Relaxed surfaces of ScBiO4 (P2/c)

Miller indices refer to the conventional cell with roughly a = 4.8 Å, b = 5.8 Å, c = 5.3 Å, beta = 91.0°. A slab's termination, or an adsorbate's site, needn't be the most stable one. Unless it was free, the lattice is the bulk crystal's, which may come from another functional.

A (11-1) slab (16 Bi, 64 O and 16 Sc atoms), relaxed in r2SCAN+rVV10:
96
Lattice="7.1387 0 0 0.5847 13.654 0 0 0 27.778" pbc="T T F"
O 4.312 9.555 7.938
O 0.789 2.44 7.961
O 3.307 8.678 8.226
O 6.851 1.703 8.328
O 1.687 12.886 8.534
O 5.254 6.534 8.555
Bi 1.612 10.542 8.74
Bi 4.958 3.419 8.85
O 1.215 6.195 8.938
O 4.953 12.878 8.877
Sc 3.289 6.736 9.144
O 3.227 4.648 9.155
Sc 6.93 13.404 9.151
Bi 2.688 0.518 9.291
O 6.921 11.347 9.363
Sc 1.308 4.058 9.577
Sc 5.005 10.821 9.584
Bi 6.753 7.295 9.66
O 6.438 4.293 9.993
O 3.05 10.961 10.127
O 4.417 1.925 10.251
O 0.992 8.737 10.255
O 5.285 8.828 10.287
O 1.458 2.16 10.371
O 6.607 0.062 11.116
O 3.394 6.909 11.135
O 2.979 13.547 11.326
O 1.365 4.654 11.552
O 6.289 6.69 11.573
O 5.158 11.381 11.608
O 4.427 4.182 12.101
Sc 6.461 4.652 12.055
O 1.129 11.015 12.141
Sc 3.138 11.6 12.075
Bi 0.982 1.347 12.179
Bi 4.812 8.234 12.237
Sc 4.494 2.064 12.391
O 6.512 2.604 12.503
Sc 1.21 8.953 12.501
Bi 2.92 5.456 12.609
O 3.219 9.468 12.551
Bi 6.728 12.262 12.576
O 4.733 0.111 13.223
O 2.568 2.209 13.155
O 6.393 9.081 13.186
O 1.508 6.978 13.254
O 4.329 6.728 13.633
O 1.079 13.513 13.58
O 6.68 4.969 14.113
O 3.376 11.839 14.166
O 2.362 4.719 14.492
O 6.276 11.586 14.523
O 4.616 2.616 14.56
O 1.302 9.489 14.591
Bi 0.95 6.241 15.137
O 0.651 2.23 15.195
Sc 2.66 2.744 15.245
O 4.497 9.094 15.243
Bi 4.866 13.089 15.17
Sc 6.515 9.633 15.355
Bi 6.197 3.463 15.509
O 2.741 0.682 15.605
O 6.582 7.515 15.645
Bi 2.888 10.351 15.567
Sc 0.732 0.097 15.671
Sc 4.548 7.045 15.691
O 5.851 0.316 16.138
O 4.72 5.007 16.174
O 2.506 7.044 16.194
O 1.476 11.805 16.42
O 0.476 4.788 16.611
O 4.402 11.635 16.63
O 2.412 9.537 17.375
O 5.724 2.869 17.459
O 2.878 2.96 17.491
O 6.592 9.773 17.495
O 0.82 0.736 17.619
O 4.571 7.404 17.753
Bi 4.256 4.402 18.086
Sc 6.004 0.876 18.162
Sc 2.562 7.64 18.169
O 4.087 0.35 18.383
Bi 1.182 11.18 18.455
Sc 0.581 4.961 18.602
O 0.643 7.049 18.591
Sc 4.664 11.948 18.596
O 2.655 5.502 18.808
Bi 6.051 8.279 18.896
O 6.64 12.473 18.869
Bi 2.258 1.155 19.006
O 5.755 5.164 19.191
O 2.768 12.466 19.212
O 4.158 9.994 19.418
O 0.563 3.019 19.52
O 6.697 2.142 19.808
O 3.081 9.257 19.786

A (11-1) slab (16 Bi, 64 O and 16 Sc atoms), relaxed in r2SCAN+rVV10:
96
Lattice="7.1387 0 0 0.5847 13.654 0 0 0 27.778" pbc="T T F"
O 0.697 2.49 7.936
O 4.332 9.536 7.927
O 3.339 8.663 8.178
O 6.805 1.701 8.284
O 1.677 12.854 8.5
O 5.253 6.535 8.563
Bi 1.611 10.563 8.735
Bi 4.946 3.418 8.865
O 1.211 6.195 8.929
O 4.981 12.842 8.876
O 3.215 4.65 9.164
Sc 3.289 6.719 9.153
Sc 6.938 13.374 9.154
Bi 2.703 0.499 9.259
O 6.943 11.324 9.426
Sc 1.293 4.062 9.58
Sc 5.016 10.825 9.605
Bi 6.755 7.292 9.669
O 6.43 4.299 10
O 3.055 10.954 10.123
O 4.424 1.937 10.272
O 1.43 2.156 10.333
O 1.001 8.718 10.271
O 5.281 8.824 10.286
O 6.602 0.062 11.113
O 3.395 6.904 11.137
O 2.971 13.54 11.304
O 1.362 4.656 11.551
O 6.284 6.688 11.58
O 5.156 11.382 11.619
O 4.428 4.184 12.107
Sc 6.46 4.65 12.061
Sc 3.136 11.601 12.081
Bi 0.988 1.348 12.154
Bi 4.812 8.233 12.24
O 1.132 11.015 12.154
Sc 4.5 2.063 12.386
O 6.521 2.602 12.506
Sc 1.211 8.953 12.507
O 3.218 9.466 12.543
Bi 2.919 5.453 12.61
Bi 6.732 12.266 12.58
O 2.567 2.211 13.139
O 4.727 0.107 13.219
O 6.392 9.083 13.186
O 1.51 6.979 13.254
O 4.327 6.727 13.632
O 1.085 13.521 13.57
O 6.682 4.97 14.114
O 3.37 11.831 14.176
O 2.36 4.719 14.492
O 6.282 11.591 14.527
O 4.617 2.615 14.56
O 1.303 9.486 14.607
Bi 0.951 6.244 15.136
O 0.652 2.231 15.203
Sc 2.66 2.745 15.239
O 4.488 9.095 15.24
Bi 4.862 13.085 15.166
Sc 6.508 9.635 15.36
Bi 6.197 3.464 15.506
O 2.738 0.683 15.592
O 6.581 7.514 15.639
Bi 2.882 10.349 15.592
Sc 0.735 0.096 15.665
Sc 4.549 7.047 15.685
O 5.853 0.315 16.127
O 4.725 5.009 16.166
O 2.508 7.041 16.195
O 1.484 11.811 16.442
O 0.475 4.793 16.609
O 4.407 11.636 16.633
O 2.44 9.542 17.413
O 5.728 2.873 17.46
O 2.869 2.979 17.475
O 6.585 9.76 17.474
O 0.815 0.743 17.623
O 4.579 7.398 17.746
Sc 5.993 0.872 18.141
Bi 4.254 4.405 18.077
Sc 2.577 7.635 18.166
O 4.066 0.373 18.32
Bi 1.167 11.199 18.487
Sc 0.581 4.979 18.593
O 0.655 7.047 18.582
Sc 4.656 11.977 18.592
O 2.659 5.502 18.817
Bi 6.062 8.279 18.881
O 6.613 12.509 18.87
Bi 2.259 1.135 19.011
O 5.756 5.162 19.183
O 2.778 12.497 19.246
O 4.204 9.997 19.462
O 0.531 3.035 19.568
O 6.677 2.161 19.819
O 3.173 9.207 19.81

A (100) slab (6 Bi, 24 O and 6 Sc atoms), relaxed in r2SCAN+rVV10:
36
Lattice="5.3051 0 0 0 5.7772 0 0 0 29.5842" pbc="T T F"
Bi 4.217 4.649 7.404
O 2.247 4.112 8.165
O 4.349 0.571 8.415
O 2.32 2.689 8.537
O 4.923 3.496 8.898
Sc 3.95 1.914 9.79
Sc 1.275 3.815 10.021
O 0.379 2.218 10.955
O 2.89 0.526 11.118
O 2.998 3.398 11.081
O 0.292 5.172 11.228
Bi 1.226 1.003 12.35
Bi 3.856 4.75 12.334
O 4.749 0.618 13.44
O 2.12 5.173 13.476
O 2.09 2.29 13.682
O 4.757 3.485 13.671
Sc 3.821 1.939 14.783
Sc 1.158 3.838 14.801
O 0.222 2.292 15.913
O 2.889 3.488 15.902
O 2.86 0.605 16.108
O 0.231 5.16 16.144
Bi 3.754 4.775 17.234
Bi 1.123 1.027 17.251
O 4.687 0.605 18.356
O 1.981 2.379 18.503
O 2.09 5.251 18.466
O 4.6 3.559 18.629
Sc 3.704 1.962 19.564
Sc 1.029 3.863 19.794
O 0.056 2.281 20.686
O 2.659 3.088 21.048
O 0.63 5.206 21.169
O 2.732 1.665 21.419
Bi 0.762 1.128 22.18

A (010) slab (4 Bi, 16 O and 4 Sc atoms), relaxed in r2SCAN+rVV10:
24
Lattice="4.8959 0 0 -0.1177 5.3038 0 0 0 25.2792" pbc="T T F"
O 3.599 2.863 7.466
O 1.121 5.093 7.466
Sc 2.419 1.326 8.064
Bi -0.088 3.978 8.65
O 3.721 0.346 9.198
O 1.116 2.306 9.198
O 3.719 3.026 10.346
O 1 4.93 10.346
Bi -0.029 1.326 10.809
Sc 2.36 3.978 11.647
O 3.552 0.409 12.072
O 1.285 2.243 12.072
O 3.494 3.061 13.208
O 1.226 4.895 13.208
Sc 2.419 1.326 13.632
Bi -0.088 3.978 14.47
O 3.778 0.374 14.934
O 1.059 2.278 14.934
O 3.662 2.998 16.081
O 1.057 4.958 16.081
Bi -0.029 1.326 16.63
Sc 2.36 3.978 17.215
O 3.657 0.211 17.813
O 1.18 2.441 17.813
